Relaxed crystal structures

RaNiO(O2) (Cmc21), relaxed in r2SCAN+U:
{"group": "Cmc2_1", "cell": {"a": 4.245, "b": 18.899, "c": 4.218}, "sites": [["Ra", "4a", 0, 0.1531, 0], ["Ni", "4a", 0, 0.4502, 0.0162], ["O", "4a", 0, 0.2935, 0.1812], ["O", "4a", 0, 0.3519, 0.9527], ["O", "4a", 0, 0.4519, 0.511]]}

RaNiO(O2) (Cmc21), no spin, relaxed in r2SCAN+U:
{"group": "Cmc2_1", "cell": {"a": 4.45, "b": 18.611, "c": 3.868}, "sites": [["Ra", "4a", 0, 0.1524, 0], ["Ni", "4a", 0, 0.4468, 0.0317], ["O", "4a", 0, 0.2916, 0.2261], ["O", "4a", 0, 0.3479, 0.9622], ["O", "4a", 0, 0.4543, 0.528]]}
